Relaxed structures from a DFT study of an O vacancy near the interface of amorphous HfO2 on amorphous Al2O3

They can include metastable forms and reference structures, such as a clean host or a free molecule. Learned potentials proposed many of the starting structures, and made any amorphous part.

A periodic cell (Al52Hf40O157, charge -1, net moment 1 μB), relaxed in HSE06:
249
Lattice="11 0 0 0 11 0 0 0 23.3476" pbc="T T T"
Al 3.317 7.197 0.042
O 0.766 4.555 0.139
Hf 0.035 6.596 0.258
Hf 1.206 9.567 0.347
Hf 4.718 2.304 0.426
O 2.405 0.225 0.476
O 9.694 3.087 0.496
O 3.763 5.485 0.54
O 7.105 7.298 0.573
Hf 8.196 1.836 0.782
Hf 4.529 10.026 1.011
Hf 8.033 8.98 1.136
O 1.723 7.659 1.172
O 10.002 8.219 1.17
O 4.413 7.831 1.373
O 8.576 10.974 1.427
O 7.457 5.015 1.562
O 1.015 1.991 1.661
O 4.367 1.12 1.948
O 5.063 3.736 1.946
Hf 5.354 5.791 1.882
O 6.278 9.822 1.914
O 10.175 5.638 1.985
Hf 0.096 3.808 2.145
O 0.76 9.989 2.292
O 7.109 1.823 2.549
O 3.3 9.92 2.576
Hf 2.34 0.755 2.737
O 1.64 4.459 3.082
Hf 2.908 7.972 3.094
Hf 10.625 8.467 3.15
O 8.407 9.03 3.205
Hf 8.449 5.273 3.29
O 3.916 6.242 3.359
O 9.568 3.507 3.493
O 6.626 6.459 3.509
Hf 7.327 10.986 3.468
Hf 5.376 2.507 3.633
O 1.14 7.339 3.728
O 3.502 1.785 4.124
O 9.453 6.957 4.162
O 7.111 3.949 4.319
O 1.278 0.875 4.442
O 9.018 0.645 4.478
O 4.563 4.144 4.647
Hf 2.701 5.045 4.649
Hf 7.547 7.907 4.786
O 3.35 8.6 4.911
Hf 8.438 2.561 5.046
O 10.734 9.226 4.99
O 6.693 9.82 5.195
Hf 10.769 0.161 5.475
O 1.919 3.446 5.58
Hf 5.76 5.507 5.614
O 7.784 6 5.746
O 5.794 7.558 5.832
O 1.379 6.002 6.023
Hf 10.572 7.135 6.045
O 4.249 0.26 6.119
Hf 2.665 1.585 6.079
O 10.085 5.035 6.09
Hf 4.716 9.265 6.101
O 10.359 2.119 6.247
O 8.719 8.425 6.312
O 3.853 5.845 6.461
O 1.437 0.005 6.82
O 8.115 3.154 6.921
Hf 0.635 4.067 7.004
O 4.349 2.798 7.056
Hf 5.637 1.225 7.307
O 0.948 8.191 7.28
Hf 7.888 9.82 7.419
O 9.877 10.635 7.38
O 7.702 0.817 7.467
O 6.296 4.989 7.516
Hf 8.458 5.085 7.477
Hf 2.556 6.913 7.639
O 1.639 2.393 7.846
O 3.719 8.655 7.845
O 5.86 10.103 7.82
O 9.731 6.785 7.872
Hf 9.402 1.781 8.078
Hf 0.631 9.926 8.321
O 10.073 3.794 8.429
O 1.543 5.278 8.38
Hf 4.891 4.043 8.629
O 3.894 0.782 8.727
O 6.017 2.372 8.984
O 8.31 9.174 9.245
O 4.121 5.896 9.312
O 10.986 0.792 9.361
Hf 4.284 9.9 9.444
O 8.352 5.47 9.528
Hf 2.211 1.643 9.62
O 3.196 3.497 9.706
O 2.109 10.312 9.72
Hf 9.41 7.321 9.813
O 2.183 7.279 9.91
O 10.958 8.688 9.883
O 8.877 2.172 9.992
O 5.768 8.444 10.053
Hf 2.185 5.215 10.278
Hf 9.572 4.057 10.513
O 5.814 10.935 10.499
O 0.772 3.803 10.57
O 5.588 3.991 10.824
Hf 5.548 1.894 10.907
Hf 4.529 7.114 10.89
O 10.49 6.051 11.001
Hf 7.261 9.595 11.01
O 3.596 8.915 11.233
Hf 10.19 0.848 11.283
O 3.674 1.493 11.281
Hf 1.489 8.861 11.307
O 8.371 7.87 11.463
O 1.257 1.455 11.593
O 8.251 0.262 11.745
O 8.236 4.432 12.048
O 3.188 5.946 12.015
O 6.139 6.491 12.029
O 10.144 2.704 12.109
Al 6.511 4.751 12.062
O 10.979 10.105 12.092
Al 0.843 3.182 12.232
O 6.455 2.067 12.705
Al 2.705 1.215 12.755
Al 10.72 6.271 12.753
O 1.093 7.44 12.819
Al 7.486 7.337 12.951
O 6.848 9.092 12.966
O 0.603 4.774 13.114
O 2.111 10.474 13.231
Al 8.109 1.315 13.309
O 2.203 2.914 13.371
O 9.049 6.341 13.555
Al 2.711 6.614 13.626
O 4.22 0.662 13.679
O 9.815 0.726 13.668
O 6.571 4.597 13.851
Al 0.324 10.659 13.86
Al 8.357 4.535 13.959
O 3.508 8.198 14.007
Al 5.62 1.537 14.209
O 8.615 2.798 14.283
Al 3.553 10.024 14.268
O 7.014 0.455 14.512
O 4.356 5.877 14.486
Al 6.822 9.687 14.638
Al 1.493 4.081 14.681
O 6.738 7.321 14.726
O 0.844 1.193 14.893
Al 10.201 2.103 14.902
Al 4.875 7.542 15.016
Al 5.375 4.623 15.12
O 1.927 5.831 15.072
O 10.806 9.626 15.203
O 5.162 9.503 15.27
O 5.218 2.821 15.374
O 10.809 3.797 15.35
O 8.214 9.169 15.606
O 8.406 5.198 15.784
O 3.037 10.79 15.79
Al 8.195 7.292 15.869
Al 2.173 1.335 16.042
O 2.38 3.19 15.99
O 9.967 7.072 16.196
O 9.617 1.198 16.306
Al 9.308 10.403 16.338
Al 10.222 5.173 16.43
Al 0.04 8.449 16.497
O 4.321 7.366 16.684
Al 2.234 6.246 16.808
O 5.839 4.885 16.872
Al 4.34 10.311 16.992
Al 5.49 2.422 17.142
O 1.612 7.92 17.148
O 5.268 0.753 17.261
Al 7.624 4.658 17.323
O 7.237 2.847 17.359
O 0.692 5.507 17.357
O 7.362 7.165 17.474
Al 8.493 1.642 17.554
O 10.343 9.699 17.622
O 8.004 10.963 17.602
O 2.459 1.547 17.749
Al 2.523 3.385 17.781
Al 5.626 7.637 17.808
O 9.562 4.367 17.92
O 3.175 5.181 17.877
O 5.541 9.359 18.015
O 2.965 10.073 18.209
O 4.388 3.177 18.395
Al 4.883 4.994 18.439
Al 2.115 8.66 18.682
Al 6.898 10.229 18.714
O 1.152 3.557 18.946
Al 0.135 5.067 19.042
O 9.141 2.039 19.113
O 7.611 5.126 19.058
O 5.315 6.593 19.162
Al 10.691 10.378 19.23
Al 2.683 0.514 19.254
Al 8.017 6.957 19.262
O 9.745 6.844 19.487
O 7.67 8.839 19.508
O 0.854 0.634 19.563
Al 8.811 3.829 19.565
O 0.667 8.981 19.657
O 1.125 6.26 19.97
O 3.053 7.942 19.954
O 6.704 0.432 20.07
Al 0.995 2.317 20.192
O 5.342 4.448 20.246
O 2.748 2.014 20.27
Al 3.969 3.234 20.396
O 9.436 10.761 20.374
Al 8.269 1.274 20.51
O 10.247 4.229 20.537
Al 0.002 7.554 20.456
O 3.778 10.666 20.543
O 7.813 3.03 20.808
Al 2.696 6.341 20.797
Al 5.721 6.097 20.97
O 7.273 6.972 20.986
O 2.988 4.566 21.125
Al 3.985 8.908 21.149
Al 5.296 0.309 21.249
Al 7.258 8.705 21.224
O 5.063 2.257 21.414
O 5.674 9.384 21.484
Al 6.392 3.493 21.629
O 4.334 6.987 21.712
O 0.501 2.453 21.902
Al 9.523 10.617 22.131
O 0.035 8.089 22.154
O 8.491 1.027 22.27
Al 10.382 3.906 22.356
O 6.398 5.103 22.38
O 1.956 6.396 22.439
O 8.364 9.319 22.449
O 9.439 5.559 22.715
O 3.156 8.996 22.796
O 0.066 10.949 22.844
Al 2.52 4.612 22.903
O 5.213 0.389 23.027
O 2.854 2.853 23.219
Al 1.381 1.629 23.272
O 6.645 2.732 23.269
Al 7.763 5.772 23.306

A periodic cell (Al52Hf40O157, charge -2, net moment 2 μB), relaxed in HSE06:
249
Lattice="11 0 0 0 11 0 0 0 23.3476" pbc="T T T"
Al 7.728 5.681 0.013
O 0.797 4.577 0.134
Al 3.32 7.288 0.053
Hf 10.973 6.624 0.21
O 2.393 0.424 0.389
Hf 4.88 2.328 0.533
Hf 1.323 9.744 0.533
O 9.777 3.001 0.565
O 3.761 5.598 0.583
O 7.051 7.226 0.611
Hf 8.245 1.766 0.737
Hf 4.582 10.07 1.021
O 1.672 7.751 1.15
O 9.928 8.145 1.208
Hf 8.001 8.927 1.158
O 4.407 7.889 1.41
O 8.577 10.92 1.419
O 7.428 4.98 1.628
O 1.17 2.145 1.72
Hf 5.367 5.825 1.917
O 4.37 1.058 1.959
O 5.068 3.768 1.989
O 10.115 5.61 2.001
O 6.272 9.781 1.977
Hf 0.074 3.858 2.213
O 6.956 1.76 2.322
O 3.058 9.931 2.333
O 0.575 10.148 2.354
Hf 2.389 0.864 2.788
O 1.612 4.566 3.128
Hf 2.916 7.998 3.077
Hf 10.597 8.525 3.156
O 8.422 9.038 3.228
Hf 8.45 5.267 3.345
O 3.925 6.285 3.391
Hf 7.374 0.041 3.453
O 6.63 6.479 3.54
O 9.576 3.501 3.562
O 1.153 7.428 3.745
Hf 5.508 2.506 3.752
O 3.556 1.833 4.153
O 9.473 6.977 4.186
O 7.126 3.909 4.314
O 9.099 0.635 4.436
O 1.332 0.922 4.49
O 4.583 4.197 4.679
Hf 2.729 5.07 4.673
Hf 7.567 7.932 4.8
O 3.474 8.816 4.767
O 10.74 9.231 5.038
Hf 8.422 2.509 5.098
O 6.741 9.86 5.229
Hf 10.805 0.18 5.48
O 1.927 3.477 5.599
Hf 5.76 5.548 5.636
O 7.794 5.989 5.725
O 5.816 7.6 5.855
O 1.401 6.038 6.045
Hf 10.606 7.174 6.049
Hf 2.688 1.633 6.124
O 10.105 5.07 6.108
Hf 4.773 9.331 6.103
O 4.268 0.316 6.162
O 10.379 2.125 6.265
O 8.72 8.419 6.345
O 3.861 5.934 6.457
O 1.473 0.031 6.853
O 8.153 3.2 6.991
Hf 0.648 4.107 7.02
O 4.32 2.863 7.11
Hf 5.704 1.324 7.222
O 7.766 0.864 7.309
O 0.987 8.22 7.299
Hf 7.907 9.86 7.401
O 9.905 10.649 7.392
O 6.303 5.033 7.533
Hf 8.478 5.118 7.482
Hf 2.581 6.944 7.677
O 3.739 8.703 7.825
O 5.897 10.176 7.831
O 1.64 2.431 7.874
O 9.77 6.811 7.887
Hf 9.427 1.812 8.078
Hf 0.649 9.952 8.334
O 1.547 5.316 8.406
O 10.109 3.822 8.456
Hf 4.917 4.066 8.652
O 3.884 0.842 8.797
O 6.058 2.391 8.97
O 8.328 9.208 9.246
O 4.122 5.922 9.305
O 0.004 0.813 9.379
Hf 4.292 9.951 9.431
O 8.369 5.493 9.536
Hf 2.204 1.677 9.65
O 3.215 3.523 9.741
O 2.115 10.327 9.742
Hf 9.434 7.346 9.812
O 2.238 7.31 9.947
O 10.987 8.692 9.895
O 8.889 2.183 10
O 5.769 8.458 10.034
Hf 2.195 5.219 10.296
Hf 9.581 4.073 10.513
O 5.809 10.941 10.527
O 0.794 3.79 10.581
O 5.595 3.999 10.816
Hf 5.518 1.9 10.877
Hf 4.508 7.157 10.88
O 10.509 6.055 11
Hf 7.261 9.595 10.996
Hf 10.182 0.864 11.286
O 3.657 1.521 11.328
Hf 1.508 8.895 11.327
O 3.619 8.965 11.251
O 8.377 7.875 11.46
O 1.24 1.45 11.631
O 8.247 0.264 11.737
O 8.228 4.439 12.04
Al 6.504 4.771 12.048
O 3.2 5.944 12.019
O 6.129 6.506 12.017
O 10.14 2.722 12.122
O 10.961 10.106 12.089
Al 0.84 3.187 12.247
O 6.424 2.041 12.688
Al 2.685 1.21 12.782
Al 10.722 6.278 12.753
O 1.095 7.444 12.825
Al 7.48 7.34 12.938
O 6.846 9.089 12.96
O 0.61 4.785 13.115
O 2.095 10.442 13.22
Al 8.081 1.3 13.296
O 2.195 2.916 13.39
O 9.044 6.339 13.55
Al 2.701 6.598 13.623
O 4.181 0.647 13.718
O 9.798 0.718 13.658
O 6.561 4.592 13.834
Al 0.305 10.643 13.849
Al 8.347 4.52 13.938
O 3.497 8.179 14.003
Al 5.598 1.519 14.197
O 8.59 2.782 14.272
Al 3.532 9.996 14.273
O 6.996 0.441 14.504
O 4.347 5.863 14.484
Al 6.807 9.673 14.633
Al 1.489 4.064 14.692
O 6.725 7.304 14.711
O 0.836 1.166 14.881
Al 10.182 2.084 14.884
Al 4.866 7.527 15.009
Al 5.367 4.608 15.104
O 1.928 5.812 15.072
O 10.789 9.6 15.187
O 5.203 2.814 15.349
O 10.795 3.772 15.323
O 5.148 9.479 15.264
O 8.203 9.144 15.592
O 8.395 5.171 15.768
O 2.986 10.726 15.802
Al 8.179 7.267 15.851
O 2.362 3.151 15.998
Al 2.153 1.295 16.052
O 9.953 7.047 16.18
O 9.603 1.168 16.285
Al 9.301 10.374 16.322
Al 10.203 5.141 16.41
Al 0.029 8.423 16.482
O 4.3 7.356 16.677
Al 2.225 6.22 16.807
O 5.833 4.852 16.855
Al 4.306 10.281 17.001
Al 5.466 2.397 17.115
O 1.594 7.89 17.149
O 5.225 0.733 17.192
O 7.219 2.792 17.327
Al 7.613 4.587 17.29
O 0.681 5.461 17.321
O 7.329 7.139 17.448
Al 8.481 1.598 17.536
O 10.35 9.686 17.606
O 7.987 10.921 17.581
O 2.442 1.512 17.76
Al 2.528 3.349 17.786
Al 5.602 7.62 17.803
O 9.552 4.28 17.879
O 3.169 5.153 17.866
O 5.527 9.344 18.023
O 2.934 10.056 18.234
O 4.384 3.149 18.375
Al 4.878 4.958 18.428
Al 2.077 8.641 18.687
Al 6.913 10.175 18.72
O 1.144 3.521 18.931
Al 0.122 5.019 18.998
O 7.592 5.054 19.016
O 9.151 1.981 19.089
O 5.295 6.565 19.148
Al 7.988 6.877 19.211
Al 10.684 10.347 19.233
Al 2.664 0.51 19.282
O 9.733 6.675 19.305
Al 8.82 3.773 19.54
O 7.683 8.768 19.481
O 0.832 0.615 19.601
O 0.608 8.911 19.65
O 1.134 6.216 19.907
O 6.706 0.408 20.044
O 3.031 7.96 19.962
Al 0.963 2.318 20.22
O 5.323 4.43 20.239
O 2.724 2.031 20.285
Al 10.912 7.429 20.327
O 9.374 10.678 20.319
Al 8.274 1.228 20.484
Al 3.944 3.24 20.456
O 10.269 4.125 20.537
O 3.777 10.693 20.548
O 7.798 2.981 20.756
Al 2.67 6.37 20.793
O 7.265 6.904 20.941
Al 5.688 6.079 20.977
O 2.983 4.608 21.147
Al 3.974 8.932 21.145
Al 5.31 0.315 21.246
Al 7.228 8.634 21.191
O 5.072 2.242 21.412
O 5.672 9.373 21.405
Al 6.397 3.48 21.589
O 4.332 7.013 21.708
O 0.569 2.439 21.972
O 10.639 7.729 21.987
Al 9.467 10.468 22.072
O 8.571 0.98 22.231
Al 10.39 3.871 22.407
O 6.357 5.077 22.381
O 1.956 6.491 22.435
O 8.243 9.272 22.464
O 0.02 10.5 22.721
O 9.373 5.396 22.768
O 3.222 9.071 22.816
Al 2.563 4.731 22.934
O 5.323 0.38 23.032
O 6.741 2.745 23.207
Al 1.619 1.946 23.338
O 3.051 3.016 23.255

A periodic cell (Al104Hf80O315, charge +2), relaxed in HSE06:
499
Lattice="11 11 0 -11 11 0 0 0 23.3476" pbc="T T T"
Al 3.322 18.179 0.01
O 0.748 4.538 0.136
O 0.752 15.557 0.101
Hf 0.052 6.571 0.169
Hf 0.029 17.603 0.219
Hf -6.332 13.271 0.33
Hf 1.228 20.559 0.313
Hf 1.165 9.497 0.364
Hf 4.694 13.343 0.442
O -1.339 3.091 0.523
O 3.751 5.501 0.509
O -8.599 11.236 0.476
O -1.33 14.097 0.45
O 3.745 16.466 0.53
O -3.794 7.313 0.554
O 2.408 11.167 0.564
O 7.055 7.229 0.676
Hf 8.166 12.836 0.804
Hf -2.827 12.881 0.795
Hf 4.501 10.033 0.948
Hf -2.87 8.955 1.035
Hf -6.423 9.98 0.963
O 1.735 7.585 1.149
O -0.859 8.308 1.095
Hf 8.007 8.95 1.085
O -1.022 19.223 1.138
O 1.71 18.651 1.18
O -6.569 7.817 1.34
O 4.411 7.87 1.3
O -2.334 11.034 1.485
O 8.569 10.97 1.498
O -3.551 5.034 1.585
O -3.515 15.943 1.558
O 0.996 1.994 1.669
O 1.004 12.949 1.675
Hf 5.36 5.919 1.798
O -4.619 9.824 1.775
O 6.285 9.844 1.84
Hf -5.71 5.818 1.905
O -6.632 12.192 1.934
O -5.971 14.8 1.868
O -0.75 5.78 2.032
O 4.379 12.209 2.01
Hf 0.14 14.816 2.046
O 5.046 14.78 1.988
O -0.824 16.67 1.983
Hf 0.081 3.83 2.132
O 0.836 20.921 2.311
O 0.959 9.745 2.401
O -7.61 9.95 2.549
O 7.046 12.763 2.623
O 3.486 9.979 2.657
Hf -8.622 11.782 2.71
O -4.043 12.659 2.666
Hf 2.349 11.719 2.769
Hf 2.918 8.047 3.042
O 1.641 15.465 3.045
O 1.644 4.38 3.077
Hf -0.282 8.121 3.098
O -2.488 8.981 3.12
Hf 2.855 19.028 3.072
Hf -0.38 19.437 3.093
O 8.422 9.017 3.17
Hf -2.613 5.272 3.322
O 3.933 6.324 3.283
Hf -3.425 10.868 3.317
O -1.41 14.466 3.32
Hf -2.544 16.245 3.264
Hf 7.397 10.901 3.396
O 3.844 17.3 3.355
O -1.465 3.538 3.51
O -4.433 6.482 3.515
Hf -5.709 13.761 3.483
O -4.362 17.407 3.489
O 1.295 7.071 3.716
Hf 5.269 13.624 3.68
O 1.118 18.317 3.783
O -7.418 12.842 4.113
O -1.6 6.919 4.213
O 3.467 12.81 4.162
O -1.571 17.949 4.171
O -3.916 3.992 4.336
O -9.674 11.933 4.423
O -3.853 14.718 4.367
O 8.985 11.612 4.472
O 1.232 11.814 4.46
Hf 2.581 5.255 4.583
O -2.031 11.713 4.588
O 4.5 15.239 4.64
O -6.467 15.277 4.571
Hf 7.49 7.878 4.75
Hf -3.531 7.963 4.719
Hf 2.575 16.121 4.653
O -4.503 9.887 4.766
O 3.262 8.559 4.921
O -7.771 8.705 4.889
O -0.2 9.055 4.908
O 6.49 9.751 4.863
O -0.308 20.255 4.942
Hf 8.377 13.543 5.045
O 6.448 12.573 5.146
Hf -2.103 13.774 5.135
Hf -0.182 0.206 5.459
Hf -0.215 10.973 5.506
O 1.979 3.567 5.595
Hf -5.334 5.615 5.648
O 1.891 14.461 5.578
Hf -5.316 16.533 5.688
O -3.257 16.956 5.737
O -3.31 6.094 5.799
O -5.254 7.673 5.82
O 5.786 7.56 5.859
O -1.132 15.492 5.864
O 1.121 16.947 6.038
Hf -0.445 18.32 5.982
O 1.284 6.057 6.073
Hf -0.536 7.182 6.137
Hf -6.384 9.322 6.064
Hf 4.655 9.256 6.056
O 4.178 11.238 6.095
O -6.637 11.366 6.09
Hf 2.605 12.569 6.112
Hf -8.282 12.697 6.071
O -0.701 2.137 6.175
O -0.98 5.103 6.188
O -2.388 8.605 6.194
O -0.569 12.978 6.348
O -2.364 19.47 6.282
O 3.787 5.922 6.442
O 3.717 16.998 6.372
O 1.385 10.937 6.838
O -9.529 11.062 6.789
O -2.91 3.185 6.913
Hf 0.64 4.122 7.014
O 4.331 13.8 7.028
O -2.967 13.988 6.95
Hf 0.58 14.995 7.019
O -6.562 13.78 7.12
Hf 5.632 12.231 7.209
O 0.895 19.276 7.215
O 0.86 8.195 7.357
O -1.16 10.576 7.428
O 9.907 10.664 7.364
Hf -2.596 15.981 7.438
O -4.802 5.023 7.515
Hf -2.622 5.116 7.509
Hf 7.912 9.844 7.487
O 7.714 11.833 7.495
O -4.728 15.963 7.545
Hf -3.126 9.742 7.609
Hf -5.476 12.124 7.631
Hf 2.417 17.944 7.648
Hf 2.502 6.959 7.67
O 5.883 10.103 7.699
O -3.398 11.708 7.653
O -1.235 17.63 7.724
O 1.652 2.427 7.825
O -7.383 8.678 7.828
O 3.693 8.678 7.837
O -5.182 9.973 7.8
O 1.633 13.372 7.848
O -1.498 6.949 7.897
Hf -1.593 1.813 8.076
Hf -1.66 12.701 8.14
O 1.607 16.178 8.321
Hf 0.657 21.003 8.329
O -0.931 3.795 8.433
O 1.501 5.315 8.415
Hf 0.595 9.926 8.427
O -0.982 14.742 8.421
O 3.879 11.76 8.68
Hf 4.862 14.998 8.664
O -7.124 11.709 8.775
Hf -6.073 15.046 8.77
O 5.998 13.345 8.951
O -4.972 13.37 9.149
O 8.323 9.145 9.246
O 0.023 0.832 9.354
O 4.135 5.886 9.359
O -2.645 9.2 9.405
Hf 4.276 9.899 9.435
O -0.049 11.766 9.398
O 4.119 16.886 9.357
Hf -6.753 9.78 9.493
O -2.653 16.45 9.474
O -2.641 5.448 9.566
Hf 2.226 12.623 9.633
O 3.182 3.514 9.686
Hf -8.831 12.701 9.668
O 3.184 14.475 9.729
O -8.897 10.293 9.765
O 2.11 10.324 9.753
O 1.975 18.226 9.773
Hf -1.604 18.272 9.753
O -0.1 19.719 9.806
Hf -1.589 7.3 9.909
O 2.217 7.299 9.921
O -2.123 2.146 9.991
O 5.765 8.438 10.028
O -0.029 8.655 9.962
O -2.138 13.144 10.038
O -5.212 8.412 10.099
Hf 2.176 5.231 10.308
Hf 2.157 16.218 10.258
O 5.855 10.918 10.427
Hf -1.411 4.019 10.532
O -5.217 10.905 10.497
Hf -1.448 15.038 10.531
O 0.821 3.722 10.558
O 0.744 14.808 10.556
O 5.61 14.965 10.825
Hf -6.355 6.997 10.947
Hf 4.528 7.133 10.917
Hf 5.585 12.855 10.892
O -5.467 14.963 10.923
O -0.464 5.997 11.012
Hf 7.266 9.566 11.016
Hf -5.443 12.854 11.049
O -0.539 17.052 10.983
Hf -3.757 9.597 11.119
O -7.452 8.742 11.175
O 3.617 8.946 11.247
Hf 1.431 19.792 11.248
Hf -0.803 0.815 11.303
Hf -0.824 11.85 11.343
O 3.704 12.449 11.253
O -7.348 12.52 11.282
Hf 1.509 8.878 11.384
O -2.626 18.819 11.409
O -2.611 7.865 11.541
O 1.258 1.413 11.618
O 1.272 12.459 11.589
O 8.255 11.237 11.742
O -2.784 11.272 11.812
O 3.186 5.948 12.021
O 6.138 6.487 12.043
O 3.169 16.963 11.98
O -0.837 2.678 12.107
O -2.728 4.382 12.074
Al -4.451 4.653 12.105
O -4.785 6.411 12.076
O -0.016 10.117 12.127
O -0.844 13.717 12.128
O -2.785 15.423 12.051
Al -4.512 15.746 12.122
O -0.005 21.065 12.083
Al 0.865 3.147 12.248
Al 0.861 14.188 12.226
Al 2.729 12.211 12.742
O 6.48 13.061 12.696
Al -0.286 17.259 12.744
Al -0.256 6.237 12.777
O 1.095 7.43 12.833
Al -8.286 12.184 12.776
O -4.526 13.078 12.808
O 1.085 18.427 12.798
Al -3.489 18.315 12.942
Al -3.48 7.289 13.018
O -4.177 9.053 13.028
O 6.889 9.07 12.956
O 0.65 4.749 13.098
O 0.629 15.781 13.097
O 2.126 10.461 13.233
O -8.87 10.467 13.265
Al 8.128 12.285 13.32
O 2.224 2.879 13.387
Al -2.885 12.317 13.388
O 2.228 13.915 13.359
O -1.945 17.328 13.547
O -1.92 6.29 13.573
Al 2.729 6.596 13.643
O -6.72 11.615 13.629
O 4.252 11.647 13.638
O 9.844 11.702 13.648
Al 2.703 17.621 13.608
O -1.167 11.74 13.685
O -4.407 4.525 13.891
Al 0.342 10.667 13.892
O -4.422 15.589 13.899
Al 0.349 21.632 13.87
Al -2.613 4.495 14.003
O -7.461 8.181 13.996
O 3.525 8.188 13.991
Al -2.637 15.533 13.994
Al 5.641 12.52 14.197
O -2.366 2.755 14.298
Al -7.424 10.007 14.284
Al 3.589 10.02 14.26
Al -5.378 12.504 14.281
O -2.363 13.804 14.32
O 4.364 5.855 14.476
O 7.022 11.425 14.502
O 4.379 16.835 14.466
Al 6.839 9.65 14.64
O -3.972 11.436 14.578
Al 1.506 4.073 14.687
O 6.751 7.327 14.723
Al -4.176 9.668 14.696
Al 1.516 15.1 14.676
O -4.244 7.279 14.761
O 0.856 1.177 14.906
Al -0.777 2.08 14.911
O 0.87 12.198 14.898
Al -0.768 13.12 14.926
Al -6.117 7.496 15.019
Al 4.884 7.524 15.008
O 1.936 5.823 15.074
Al 5.377 15.574 15.143
O 1.95 16.847 15.064
O -0.19 9.63 15.216
Al -5.639 15.6 15.15
O -0.182 20.613 15.211
O -0.188 3.792 15.332
O -5.835 9.475 15.312
O 5.173 9.489 15.262
O -0.167 14.815 15.348
O 5.229 13.748 15.423
O -5.797 13.791 15.428
O -2.776 9.153 15.639
O 8.225 9.159 15.624
O -2.577 5.173 15.806
O -7.897 10.845 15.786
O 3.106 10.843 15.774
O -2.579 16.205 15.799
Al -2.798 7.283 15.911
Al -2.797 18.291 15.882
O 2.383 3.193 15.999
Al 2.205 12.363 16.032
O 2.407 14.209 15.98
Al -8.821 12.346 16.055
O -1.031 7.06 16.212
O -1.023 18.068 16.205
O -1.352 12.209 16.324
O 9.644 12.186 16.32
Al -0.764 5.162 16.435
Al -1.685 10.412 16.352
Al 9.311 10.394 16.362
Al -0.75 16.193 16.438
Al 0.036 8.442 16.504
Al 0.051 19.442 16.507
O -6.704 7.315 16.682
O 4.292 7.319 16.666
Al 2.263 6.251 16.809
Al 2.297 17.265 16.803
O -5.169 15.886 16.89
O 5.853 15.87 16.879
Al -6.649 10.323 17.017
Al 4.333 10.311 17.008
O 1.61 7.916 17.145
O 1.626 18.923 17.149
Al -5.489 13.411 17.194
Al 5.521 13.367 17.195
Al -3.367 4.638 17.335
O 0.716 5.486 17.345
Al -3.38 15.701 17.339
O 0.743 16.505 17.344
O -5.674 11.732 17.354
O 5.353 11.684 17.449
O 7.256 13.831 17.38
O -3.749 13.875 17.373
O -3.654 7.158 17.491
O -3.657 18.142 17.472
O -0.659 9.696 17.629
O -2.983 10.988 17.603
O 8.016 10.972 17.614
Al 8.53 12.643 17.572
Al -2.491 12.667 17.557
O -0.65 20.686 17.635
O 2.518 12.563 17.736
Al 2.515 3.395 17.786
Al -5.395 7.621 17.807
Al 5.6 7.605 17.794
O -8.523 12.558 17.76
Al 2.552 14.399 17.771
O -1.418 4.358 17.938
O 3.178 5.171 17.899
O -1.398 15.418 17.949
O 3.201 16.172 17.896
O -5.473 9.337 18.028
O 5.486 9.313 17.99
O -8.04 10.083 18.2
O 2.942 10.085 18.189
O -6.604 14.17 18.431
O 4.42 14.166 18.418
Al 4.912 15.981 18.448
Al 4.884 4.984 18.455
Al 6.778 10.318 18.645
Al 2.107 8.669 18.669
Al -4.123 10.261 18.685
Al 2.116 19.669 18.678
O 1.185 14.541 18.943
O 1.155 3.549 18.959
Al 0.141 5.053 19.026
Al 0.182 16.035 19.013
O -1.86 2.039 19.148
O -3.385 5.117 19.068
O -1.873 13.081 19.124
O -3.382 16.151 19.081
O -5.684 6.587 19.17
O 5.3 6.584 19.17
Al -0.303 10.4 19.217
Al 2.695 11.523 19.239
Al -0.316 21.378 19.236
Al -2.989 6.968 19.256
Al -8.325 11.514 19.255
Al -3.021 18.016 19.272
O -1.266 6.862 19.474
O -3.322 8.878 19.488
O 7.55 8.898 19.474
O 0.869 11.649 19.535
O -1.313 17.974 19.53
Al -2.182 3.831 19.586
O -10.154 11.638 19.557
Al -2.179 14.867 19.575
O 0.672 9.005 19.654
O 0.693 20.007 19.676
O 1.124 6.27 19.93
O 3.053 7.948 19.934
O 3.061 18.931 19.938
O 1.097 17.272 19.962
O -4.279 11.444 20.084
O 6.688 11.443 20.106
Al 0.989 2.308 20.197
Al 1.017 13.31 20.194
O -8.258 12.998 20.3
O 2.765 13.003 20.285
O -5.641 15.446 20.27
O 5.357 15.45 20.265
Al 0.005 7.565 20.41
O -1.531 10.834 20.382
O 9.438 10.76 20.4
Al -7.032 14.224 20.376
Al 3.981 14.234 20.384
O -0.745 4.248 20.546
O -7.212 10.649 20.528
O 3.786 10.666 20.528
Al -2.727 12.309 20.523
Al 8.262 12.268 20.536
O -0.726 15.252 20.527
Al -0.004 18.587 20.451
Al 2.693 6.335 20.748
Al 2.682 17.336 20.767
O 7.845 14.037 20.87
O -3.146 14.067 20.867
Al -5.272 6.109 20.967
Al 5.713 6.114 20.973
O -3.727 6.998 20.979
O -3.765 18.028 21.007
O 2.993 4.563 21.101
Al -7.004 8.895 21.13
Al 3.963 8.917 21.139
O 2.983 15.563 21.109
Al -3.727 8.736 21.19
Al 7.205 8.772 21.185
Al -5.7 11.297 21.223
Al 5.273 11.343 21.265
O -5.931 13.258 21.409
O 5.065 13.28 21.436
O -5.317 9.384 21.511
O 5.631 9.413 21.6
Al -4.611 14.518 21.622
Al 6.394 14.51 21.64
O -6.668 6.989 21.712
O 4.313 7 21.703
O 0.456 2.432 21.903
O 0.494 13.431 21.899
O 0.051 8.088 22.116
Al 9.526 10.608 22.143
Al -1.433 10.678 22.118
O 0.068 19.137 22.164
Al -0.646 3.879 22.346
O -2.516 12.045 22.319
O 8.467 12.002 22.32
Al -0.625 14.896 22.311
O -4.607 5.121 22.394
O 1.932 6.369 22.392
O 8.339 9.313 22.445
O -2.587 9.361 22.402
O -4.611 16.12 22.4
O 1.948 17.396 22.423
O -1.568 5.532 22.731
O -1.565 16.579 22.703
O -7.842 8.991 22.79
O 3.081 8.992 22.773
Al 2.509 4.608 22.873
O -10.95 10.965 22.896
O 0.092 10.979 22.895
Al 2.51 15.596 22.871
O -5.82 11.386 22.999
O 5.165 11.453 23.046
O 2.812 2.851 23.195
O 2.821 13.834 23.228
Al 1.328 1.611 23.273
Al -3.235 5.747 23.316
Al 3.286 7.189 23.341
Al 1.355 12.562 23.278
O -4.386 13.738 23.293
O 6.631 13.762 23.314
Al -3.229 16.743 23.314
